Relaxed crystal structures

Li3B4C4 (P2/m), relaxed in r2SCAN:
{"group": "P2/m", "cell": {"a": 4.694, "b": 2.719, "c": 7.131, "beta": 90.97}, "sites": [["Li", "1a", 0, 0, 0], ["Li", "1e", 0.5, 0.5, 0], ["Li", "1c", 0, 0, 0.5], ["B", "2m", 0.342, 0, 0.2533], ["B", "2n", 0.8377, 0.5, 0.2437], ["C", "2m", 0.6736, 0, 0.239], ["C", "2n", 0.1728, 0.5, 0.2493]]}

Na3B4C4 (P-6m2), relaxed in r2SCAN:
{"group": "P-6m2", "cell": {"a": 5.496, "c": 4.273}, "sites": [["Na", "3j", 0.5001, 0.4999, 0], ["B", "1f", "2/3", "1/3", 0.5], ["B", "3k", 0.1646, 0.8354, 0.5], ["C", "1d", "1/3", "2/3", 0.5], ["C", "3k", 0.8333, 0.1667, 0.5]]}

Li3MgB6C6 (P312), relaxed in r2SCAN:
{"group": "P312", "cell": {"a": 4.71, "c": 7.192}, "sites": [["Li", "1c", "1/3", "2/3", 0], ["Li", "1e", "2/3", "1/3", 0], ["Li", "1d", "1/3", "2/3", 0.5], ["Mg", "1b", 0, 0, 0.5], ["B", "6l", 0.3353, 0.0013, 0.2482], ["C", "6l", 0.6659, -0.0017, 0.2508]]}

Na2LiMgB6C6 (P312), relaxed in r2SCAN:
{"group": "P312", "cell": {"a": 4.733, "c": 7.904}, "sites": [["Na", "1c", "1/3", "2/3", 0], ["Na", "1e", "2/3", "1/3", 0], ["Li", "1d", "1/3", "2/3", 0.5], ["Mg", "1b", 0, 0, 0.5], ["B", "6l", 0.3356, 0.0013, 0.2719], ["C", "6l", 0.6668, -0.0018, 0.274]]}

Na2LiMgB6C6 (P312), relaxed in PBEsol:
{"group": "P312", "cell": {"a": 4.732, "c": 7.883}, "sites": [["Na", "1c", "1/3", "2/3", 0], ["Na", "1e", "2/3", "1/3", 0], ["Li", "1d", "1/3", "2/3", 0.5], ["Mg", "1b", 0, 0, 0.5], ["B", "6l", 0.3357, 0.0013, 0.2723], ["C", "6l", 0.6667, -0.0019, 0.2744]]}

Na3CaB6C6 (P312), relaxed in r2SCAN:
{"group": "P312", "cell": {"a": 4.761, "c": 8.542}, "sites": [["Na", "1c", "1/3", "2/3", 0], ["Na", "1e", "2/3", "1/3", 0], ["Na", "1d", "1/3", "2/3", 0.5], ["Ca", "1b", 0, 0, 0.5], ["B", "6l", 0.3351, 0.0015, 0.2512], ["C", "6l", 0.6662, -0.0007, 0.2536]]}

Li3CaB6C6 (P-31m), relaxed in r2SCAN:
{"group": "P-31m", "cell": {"a": 4.708, "c": 7.904}, "sites": [["Li", "1a", 0, 0, 0], ["Li", "2c", "1/3", "2/3", 0], ["Ca", "1b", 0, 0, 0.5], ["B", "6k", 0.3358, 0, 0.2236], ["C", "6k", 0.6681, 0, 0.2212]]}

NaMg2B6C6 (P-31m), relaxed in r2SCAN:
{"group": "P-31m", "cell": {"a": 4.726, "c": 8.12}, "sites": [["Mg", "2c", "1/3", "2/3", 0], ["Na", "1b", 0, 0, 0.5], ["B", "6k", 0.3311, 0, 0.225], ["C", "6k", 0.6648, 0, 0.2177]]}

Na2LiMgB6C6 (R3), relaxed in r2SCAN:
{"group": "R3", "cell": {"a": 4.734, "c": 23.714}, "sites": [["Na", "3a", 0, 0, 0.334], ["Na", "3a", 0, 0, 0.6671], ["Mg", "3a", 0, 0, 0.1673], ["Li", "3a", 0, 0, 0.8338], ["B", "9b", 0.3343, -0.0013, 0.0912], ["C", "9b", 0.6686, 0.0019, 0.0919], ["B", "9b", 0.6702, 0.0035, 0.91], ["C", "9b", 0.3323, -0.0026, 0.9093]]}

Na2LiMgB6C6 (Cm), relaxed in r2SCAN:
{"group": "Cm", "cell": {"a": 13.942, "b": 2.761, "c": 8.049, "beta": 89.86}, "sites": [["Na", "2a", 0.339, 0, 0], ["Na", "2a", 0.6217, 0, 0.02], ["Mg", "2a", -0.013, 0, 0.5155], ["Li", "2a", 0.2827, 0, 0.5069], ["B", "2a", 0.1005, 0, 0.2966], ["C", "2a", 0.2107, 0, 0.2598], ["B", "2a", 0.4316, 0, 0.2831], ["C", "2a", 0.545, 0, 0.3092], ["B", "2a", 0.7636, 0, 0.2619], ["C", "2a", 0.8774, 0, 0.2775], ["C", "2a", 0.0748, 0, 0.7601], ["B", "2a", 0.1877, 0, 0.747], ["C", "2a", 0.4095, 0, 0.7103], ["B", "2a", 0.5218, 0, 0.7526], ["C", "2a", 0.7424, 0, 0.7388], ["B", "2a", 0.8542, 0, 0.7177]]}

Na4B5C5 (Cm), relaxed in r2SCAN:
{"group": "Cm", "cell": {"a": 23.654, "b": 2.768, "c": 6.37, "beta": 136.98}, "sites": [["Na", "2a", 0.585, 0, 0], ["Na", "2a", 0.2057, 0, 0.0107], ["Na", "2a", 0.8128, 0, -0.0062], ["Na", "2a", 0.431, 0, 0], ["B", "2a", 0.1807, 0, 0.5276], ["B", "2a", 0.3715, 0, 0.4736], ["B", "2a", 0.5811, 0, 0.5272], ["B", "2a", 0.7758, 0, 0.499], ["B", "2a", 0.972, 0, 0.4791], ["C", "2a", 0.2442, 0, 0.5073], ["C", "2a", 0.4361, 0, 0.4622], ["C", "2a", 0.6505, 0, 0.5398], ["C", "2a", 0.8391, 0, 0.4786], ["C", "2a", 0.0466, 0, 0.5195]]}

Na4B5C5 (C2/m), relaxed in r2SCAN:
{"group": "C2/m", "cell": {"a": 23.633, "b": 2.77, "c": 12.738, "beta": 136.98}, "sites": [["Na", "4i", 0.5789, 0, 0.0047], ["Na", "4i", 0.1982, 0, 0.0082], ["Na", "4i", 0.5751, 0, 0.4955], ["Na", "4i", 0.1946, 0, 0.5003], ["B", "4i", 0.1742, 0, 0.2661], ["B", "4i", 0.3641, 0, 0.2368], ["B", "4i", 0.5717, 0, 0.2587], ["B", "4i", 0.7701, 0, 0.2539], ["B", "4i", 0.9621, 0, 0.2335], ["C", "4i", 0.239, 0, 0.2587], ["C", "4i", 0.4269, 0, 0.226], ["C", "4i", 0.6434, 0, 0.2703], ["C", "4i", 0.8327, 0, 0.2412], ["C", "4i", 0.037, 0, 0.2534]]}

Na4B5C5 (Ima2), relaxed in r2SCAN:
{"group": "Ima2", "cell": {"a": 8.728, "b": 13.704, "c": 4.782}, "sites": [["Na", "4b", 0.25, 0.3413, 0.0085], ["Na", "4b", 0.25, 0.5864, 0], ["Na", "4b", 0.25, 0.8043, -0.0013], ["Na", "4b", 0.25, 0.0275, 0.0031], ["B", "4a", 0, 0, 0.333], ["B", "8c", -0.0151, 0.2004, 0.3315], ["B", "8c", -0.0087, 0.3997, 0.3327], ["C", "4a", 0, 0, 0.6659], ["C", "8c", -0.0185, 0.1999, 0.6637], ["C", "8c", -0.0104, 0.4001, 0.6652]]}
